Relaxed structures: Im-3m Cr(110) on Ia-3 Pr2O3(110)

8 cells of Cr(110) on 1 of Pr2O3(110), with [1-1-1] along [1-1-1]; the film is strained by −5.0% and −5.0% in the plane and +5.5% along its normal. The learned potential PET-MAD placed the film on the substrate, for up to three pairs of terminations. DFT then relaxed up to 6 Å on each side of the interface, with the rest of the substrate held and the rest of the film rigid, and the same atoms of each slab alone.

The interface (Cr96O60Pr40), relaxed in r2SCAN+rVV10:
196
Lattice="9.7133 0 0 -3.2378 9.1578 0 0 0 44.8" pbc="T T F"
Pr 1.831 5.555 6.513
O 5.508 0.887 6.59
O 5.801 8.458 6.614
Pr 4.645 3.156 6.748
O 4.161 5.484 6.688
Pr -1.797 7.779 6.738
O -0.451 5.91 6.809
Pr 7.79 1.261 6.932
O 2.131 3.393 6.914
O 6.869 3.48 7.02
Pr 4.704 6.978 8.341
O -0.818 9.1 8.285
O 2.193 6.778 8.432
O -0.578 2.375 8.581
Pr -1.568 4.563 8.576
Pr 1.596 9.155 8.643
O 7.086 6.776 8.663
O 7.221 0.102 8.917
Pr 1.749 2.193 8.898
O 4.24 2.357 8.892
O 7.031 3.436 10.51
O 4.31 5.918 10.502
Pr -1.449 7.882 10.473
O -0.545 5.603 10.613
Pr 8.248 1.405 10.671
Pr 1.805 5.985 10.683
O 0.868 0.888 10.83
O 2.204 3.648 10.762
O 0.865 8.288 10.82
Pr 4.689 3.571 10.892
O 4.124 9.149 12.374
Pr 7.9 4.716 12.451
O -2.462 7.107 12.472
O 4.013 1.982 12.591
Pr 1.619 2.289 12.689
Pr 4.857 6.868 12.689
O -0.775 2.597 12.787
O 2.462 6.63 12.907
Pr 1.813 9.021 12.927
O 5.59 4.588 13.005
Pr 8.288 1.008 14.434
O 2.352 3.703 14.506
O -0.886 5.446 14.522
O 1.046 0.933 14.604
Pr 4.663 3.16 14.672
Pr -1.813 7.739 14.672
O 0.531 8.165 14.74
O 5.945 1.162 14.838
O 5.43 7.848 14.822
Pr 1.425 5.861 14.91
O 5.7 4.51 16.339
O 8.667 2.242 16.437
Pr 1.425 2.427 16.417
O 2.707 7.003 16.557
Pr 4.857 0 16.655
Pr -1.619 4.579 16.655
O 3.769 2.155 16.753
Pr 5.051 6.731 16.892
O -2.192 6.916 16.872
O 0.775 4.648 16.97
Pr 5.051 3.297 18.4
O 1.046 1.309 18.488
O 0.531 7.996 18.472
O 5.945 0.993 18.57
Pr 8.288 1.419 18.637
Pr 1.813 5.998 18.637
O 5.43 8.225 18.705
O 7.361 3.712 18.787
O 4.124 5.455 18.803
Pr -1.813 8.15 18.875
O 0.869 4.533 20.304
Pr 4.669 0.129 20.407
O 4.043 2.525 20.457
O 7.258 6.57 20.54
Pr 4.856 6.852 20.624
Pr 1.616 2.268 20.676
O 2.478 7.176 20.659
O 8.884 1.969 20.844
Pr -1.438 4.439 20.856
O -0.906 9.122 20.86
Pr 1.838 5.595 22.345
O 4.373 5.445 22.464
O 5.583 0.909 22.556
Pr -1.804 7.816 22.575
O 5.584 8.21 22.596
Pr 4.687 3.137 22.664
O 2.342 3.332 22.73
O 6.992 3.616 22.659
Pr 7.902 1.228 22.822
O -0.543 5.85 22.789
O 2.55 0.302 23.668
O -0.343 2.631 23.802
O 2.485 7.195 23.806
Pr 4.619 6.849 24.38
Pr -1.454 4.471 24.472
Pr 1.364 8.98 24.518
Pr 1.677 2.177 24.637
O 6.772 7.339 25.646
O 4.467 2.012 25.663
O 4.34 9.034 25.69
Cr 4.765 3.631 26.903
Cr 8.054 1.341 27.018
Cr -1.629 8.164 26.965
Cr 5.636 1.361 27.145
Cr 1.624 5.946 27.122
Cr 6.505 5.933 27.06
Cr 5.651 8.226 27.066
Cr 3.227 1.377 27.21
Cr 7.251 3.634 27.238
Cr 3.228 8.253 27.173
Cr -0.023 3.606 27.275
Cr 2.35 3.667 27.307
Cr -0.758 5.872 27.294
Cr 4.032 5.925 27.294
Cr 0.803 1.327 27.357
Cr 0.802 8.198 27.355
Cr -0.011 0.184 29.279
Cr 4.86 0.197 29.33
Cr 7.282 0.202 29.26
Cr -0.835 2.486 29.349
Cr 4.051 2.481 29.302
Cr 6.462 2.492 29.272
Cr -1.654 4.779 29.328
Cr 3.236 4.777 29.317
Cr 5.648 4.774 29.312
Cr -2.45 7.076 29.261
Cr -0.012 7.066 29.33
Cr 4.859 7.074 29.282
Cr 2.423 0.188 29.358
Cr 1.614 2.473 29.367
Cr 0.799 4.775 29.365
Cr 2.423 7.058 29.35
Cr 0.798 1.337 31.443
Cr 3.236 1.337 31.44
Cr 5.664 1.339 31.419
Cr 8.084 1.338 31.415
Cr -0.014 3.63 31.443
Cr 2.427 3.626 31.438
Cr 4.852 3.628 31.421
Cr 7.27 3.631 31.436
Cr -0.829 5.924 31.433
Cr 1.612 5.917 31.439
Cr 4.042 5.918 31.435
Cr 6.46 5.924 31.424
Cr -1.632 8.208 31.427
Cr 0.805 8.206 31.445
Cr 3.237 8.208 31.427
Cr 5.657 8.209 31.411
Cr -0.007 0.196 33.543
Cr 2.422 0.196 33.543
Cr 4.85 0.196 33.543
Cr 7.278 0.196 33.543
Cr -0.816 2.485 33.543
Cr 1.612 2.485 33.543
Cr 4.04 2.485 33.543
Cr 6.469 2.485 33.543
Cr -1.626 4.775 33.543
Cr 0.803 4.775 33.543
Cr 3.231 4.775 33.543
Cr 5.659 4.775 33.543
Cr -2.435 7.064 33.543
Cr -0.007 7.064 33.543
Cr 2.422 7.064 33.543
Cr 4.85 7.064 33.543
Cr 0.803 1.341 35.744
Cr 3.231 1.341 35.744
Cr 5.659 1.341 35.744
Cr 8.088 1.341 35.744
Cr -0.007 3.63 35.744
Cr 2.422 3.63 35.744
Cr 4.85 3.63 35.744
Cr 7.278 3.63 35.744
Cr -0.816 5.92 35.744
Cr 1.612 5.92 35.744
Cr 4.04 5.92 35.744
Cr 6.469 5.92 35.744
Cr -1.626 8.209 35.744
Cr 0.803 8.209 35.744
Cr 3.231 8.209 35.744
Cr 5.659 8.209 35.744
Cr -0.007 0.196 37.944
Cr 2.422 0.196 37.944
Cr 4.85 0.196 37.944
Cr 7.278 0.196 37.944
Cr -0.816 2.485 37.944
Cr 1.612 2.485 37.944
Cr 4.04 2.485 37.944
Cr 6.469 2.485 37.944
Cr -1.626 4.775 37.944
Cr 0.803 4.775 37.944
Cr 3.231 4.775 37.944
Cr 5.659 4.775 37.944
Cr -2.435 7.064 37.944
Cr -0.007 7.064 37.944
Cr 2.422 7.064 37.944
Cr 4.85 7.064 37.944

The strained slab of Im-3m Cr(110) alone (Cr96), relaxed in r2SCAN+rVV10:
96
Lattice="9.7133 0 0 -3.2378 9.1578 0 0 0 25.6" pbc="T T F"
Cr 1.211 1.674 7.524
Cr 3.64 1.674 7.524
Cr 6.068 1.674 7.524
Cr 8.496 1.674 7.524
Cr 0.402 3.964 7.524
Cr 2.83 3.964 7.524
Cr 5.259 3.964 7.524
Cr 7.687 3.964 7.524
Cr -0.408 6.253 7.524
Cr 2.021 6.253 7.524
Cr 4.449 6.253 7.524
Cr 6.877 6.253 7.524
Cr -1.217 8.543 7.524
Cr 1.211 8.543 7.524
Cr 3.64 8.543 7.524
Cr 6.068 8.543 7.524
Cr 0.402 0.529 9.651
Cr 2.83 0.529 9.651
Cr 5.259 0.529 9.651
Cr 7.687 0.529 9.651
Cr -0.408 2.819 9.651
Cr 2.021 2.819 9.651
Cr 4.449 2.819 9.651
Cr 6.877 2.819 9.651
Cr -1.217 5.108 9.651
Cr 1.211 5.108 9.651
Cr 3.64 5.108 9.651
Cr 6.068 5.108 9.651
Cr -2.026 7.398 9.651
Cr 0.402 7.398 9.651
Cr 2.83 7.398 9.651
Cr 5.259 7.398 9.651
Cr 1.212 1.674 11.774
Cr 3.64 1.674 11.774
Cr 6.068 1.674 11.774
Cr 8.496 1.674 11.774
Cr 0.402 3.964 11.774
Cr 2.83 3.964 11.774
Cr 5.259 3.964 11.774
Cr 7.687 3.964 11.774
Cr -0.407 6.253 11.774
Cr 2.021 6.253 11.774
Cr 4.449 6.253 11.774
Cr 6.878 6.253 11.774
Cr -1.217 8.543 11.774
Cr 1.211 8.543 11.774
Cr 3.64 8.543 11.774
Cr 6.068 8.543 11.774
Cr 0.402 0.529 13.9
Cr 2.831 0.529 13.9
Cr 5.259 0.529 13.9
Cr 7.687 0.529 13.9
Cr -0.407 2.819 13.9
Cr 2.021 2.819 13.9
Cr 4.45 2.819 13.9
Cr 6.878 2.819 13.9
Cr -1.216 5.108 13.9
Cr 1.212 5.108 13.9
Cr 3.64 5.108 13.9
Cr 6.068 5.108 13.9
Cr -2.026 7.398 13.9
Cr 0.402 7.398 13.9
Cr 2.831 7.398 13.9
Cr 5.259 7.398 13.9
Cr 1.212 1.674 16.101
Cr 3.64 1.674 16.101
Cr 6.068 1.674 16.101
Cr 8.497 1.674 16.101
Cr 0.402 3.963 16.101
Cr 2.831 3.963 16.101
Cr 5.259 3.963 16.101
Cr 7.687 3.963 16.101
Cr -0.407 6.253 16.101
Cr 2.021 6.253 16.101
Cr 4.45 6.253 16.101
Cr 6.878 6.253 16.101
Cr -1.216 8.542 16.101
Cr 1.212 8.542 16.101
Cr 3.64 8.542 16.101
Cr 6.068 8.542 16.101
Cr 0.402 0.529 18.302
Cr 2.831 0.529 18.302
Cr 5.259 0.529 18.302
Cr 7.687 0.529 18.302
Cr -0.407 2.819 18.302
Cr 2.021 2.819 18.302
Cr 4.45 2.819 18.302
Cr 6.878 2.819 18.302
Cr -1.216 5.108 18.302
Cr 1.212 5.108 18.302
Cr 3.64 5.108 18.302
Cr 6.068 5.108 18.302
Cr -2.026 7.398 18.302
Cr 0.402 7.398 18.302
Cr 2.831 7.398 18.302
Cr 5.259 7.398 18.302

The interface (Cr96O60Pr40), relaxed in r2SCAN+rVV10:
196
Lattice="9.7133 0 0 -3.2378 9.1578 0 0 0 46.08" pbc="T T F"
Pr 4.693 0.283 7.047
O 0.867 4.52 7.003
O 4.085 2.521 7.065
O 7.062 6.357 7.193
Pr 1.647 2.365 7.281
Pr 4.906 6.928 7.264
O 2.628 7.421 7.266
Pr -1.375 4.418 7.449
O -0.674 2.063 7.529
O 2.555 0.045 7.609
Pr 1.79 5.714 8.797
O 4.281 5.608 8.996
O 5.583 8.238 8.978
O 5.569 0.909 9.06
Pr -1.758 7.761 9.1
Pr 4.701 3.24 9.193
O 2.217 3.319 9.321
O 7.061 3.578 9.295
O -0.553 5.709 9.283
Pr 7.961 1.298 9.416
O -0.776 9.086 10.898
O 2.2 6.82 10.96
Pr 4.681 6.99 10.987
O -0.521 2.432 11.13
Pr 4.858 0.016 11.211
Pr -1.594 4.591 11.198
O 7.032 6.737 11.25
Pr 1.812 2.179 11.414
O 4.275 2.362 11.413
O 7.283 0.047 11.498
O 7.006 3.417 13.047
Pr -1.425 7.876 12.975
O -0.531 5.571 13.145
O 4.284 5.888 13.063
Pr 8.288 1.419 13.212
Pr 1.813 5.998 13.212
O 2.192 3.646 13.28
O 0.886 0.876 13.378
O 0.886 8.291 13.362
Pr 4.663 3.571 13.45
O 4.124 9.149 14.88
Pr 7.9 4.716 14.957
O -2.462 7.107 14.978
O 4.013 1.982 15.097
Pr 1.619 2.289 15.195
Pr 4.857 6.868 15.195
O -0.775 2.597 15.293
O 2.462 6.63 15.413
Pr 1.813 9.021 15.433
O 5.59 4.588 15.511
Pr 8.288 1.008 16.94
O 2.352 3.703 17.012
O -0.886 5.446 17.028
O 1.046 0.933 17.11
Pr 4.663 3.16 17.178
Pr -1.813 7.739 17.178
O 0.531 8.165 17.246
O 5.945 1.162 17.344
O 5.43 7.848 17.328
Pr 1.425 5.861 17.416
O 5.7 4.51 18.845
O 8.667 2.242 18.943
Pr 1.425 2.427 18.923
O 2.707 7.003 19.063
Pr 4.857 0 19.161
Pr -1.619 4.579 19.161
O 3.769 2.155 19.259
Pr 5.051 6.731 19.398
O -2.192 6.916 19.378
O 0.775 4.648 19.476
Pr 5.048 3.324 20.948
O 5.934 1.031 21.014
O 1.049 1.329 21.047
O 0.549 8.048 21.03
Pr 8.259 1.414 21.144
O 5.48 8.227 21.139
O 4.063 5.466 21.224
Pr 1.788 5.992 21.186
O 7.411 3.765 21.339
Pr -1.819 8.113 21.417
Pr 4.653 0.256 22.812
O 3.778 2.516 22.795
Pr 1.516 2.255 23.11
O 0.802 4.683 23.118
O 7.383 6.452 23.12
Pr 4.911 6.839 23.064
O 2.567 7.425 23.148
O 8.963 2.078 23.289
O 2.373 0.012 23.428
Pr 8.078 4.218 23.545
O 6.33 2.46 23.978
O 3.999 5.232 24.385
O 5.808 8.507 24.355
Pr 1.893 5.974 24.877
Pr 4.492 3.201 25.051
Pr -1.873 7.864 25.052
Pr 7.852 1.087 25.151
O -0.168 5.822 26.239
O 8.029 3.284 26.325
O 2.152 4.082 26.347
Cr -1.499 4.948 27.462
Cr 1.89 2.631 27.629
Cr 5.055 0.345 27.67
Cr 6.689 2.733 27.736
Cr 0.959 4.918 27.71
Cr 3.392 4.881 27.742
Cr 0.076 7.18 27.69
Cr 4.981 7.247 27.746
Cr 2.609 0.326 27.762
Cr 0.167 0.355 27.81
Cr -0.559 2.58 27.765
Cr 2.575 7.23 27.844
Cr 5.776 4.978 27.85
Cr 7.445 0.364 27.979
Cr 4.313 2.581 27.981
Cr -2.345 7.253 27.964
Cr 0.173 3.785 29.83
Cr 0.992 1.492 29.9
Cr 3.405 1.479 29.914
Cr 8.273 1.518 29.931
Cr 2.585 3.79 29.892
Cr 5.031 3.792 29.939
Cr 7.468 3.789 29.888
Cr -0.629 6.06 29.877
Cr 1.776 6.07 29.88
Cr 4.205 6.086 29.925
Cr 6.642 6.072 29.919
Cr -1.435 8.366 29.928
Cr 0.973 8.367 29.903
Cr 3.394 8.368 29.937
Cr 5.846 1.498 29.97
Cr 5.826 8.372 29.973
Cr 0.173 0.356 32.037
Cr 2.599 0.353 32.034
Cr 5.024 0.354 32.037
Cr -0.636 2.647 32.022
Cr 1.785 2.645 32.015
Cr 4.211 2.648 32.034
Cr 6.649 2.646 32.04
Cr -1.44 4.928 32.014
Cr 0.98 4.93 32.015
Cr 3.402 4.936 32.027
Cr 5.839 4.933 32.032
Cr -2.249 7.215 32.032
Cr 0.175 7.218 32.025
Cr 2.593 7.222 32.032
Cr 5.026 7.222 32.038
Cr 7.456 0.355 32.052
Cr 0.98 1.498 34.143
Cr 3.409 1.498 34.143
Cr 5.837 1.498 34.143
Cr 8.265 1.498 34.143
Cr 0.171 3.787 34.143
Cr 2.599 3.787 34.143
Cr 5.027 3.787 34.143
Cr 7.456 3.787 34.143
Cr -0.639 6.077 34.143
Cr 1.79 6.077 34.143
Cr 4.218 6.077 34.143
Cr 6.646 6.077 34.143
Cr -1.448 8.366 34.143
Cr 0.98 8.366 34.143
Cr 3.409 8.366 34.143
Cr 5.837 8.366 34.143
Cr 0.171 0.353 36.344
Cr 2.599 0.353 36.344
Cr 5.028 0.353 36.344
Cr 7.456 0.353 36.344
Cr -0.639 2.643 36.344
Cr 1.79 2.643 36.344
Cr 4.218 2.643 36.344
Cr 6.646 2.643 36.344
Cr -1.448 4.932 36.344
Cr 0.98 4.932 36.344
Cr 3.409 4.932 36.344
Cr 5.837 4.932 36.344
Cr -2.257 7.222 36.344
Cr 0.171 7.222 36.344
Cr 2.599 7.222 36.344
Cr 5.027 7.222 36.344
Cr 0.98 1.498 38.544
Cr 3.409 1.498 38.544
Cr 5.837 1.498 38.544
Cr 8.265 1.498 38.544
Cr 0.171 3.787 38.544
Cr 2.599 3.787 38.544
Cr 5.027 3.787 38.544
Cr 7.456 3.787 38.544
Cr -0.639 6.077 38.544
Cr 1.79 6.077 38.544
Cr 4.218 6.077 38.544
Cr 6.646 6.077 38.544
Cr -1.448 8.366 38.544
Cr 0.98 8.366 38.544
Cr 3.409 8.366 38.544
Cr 5.837 8.366 38.544
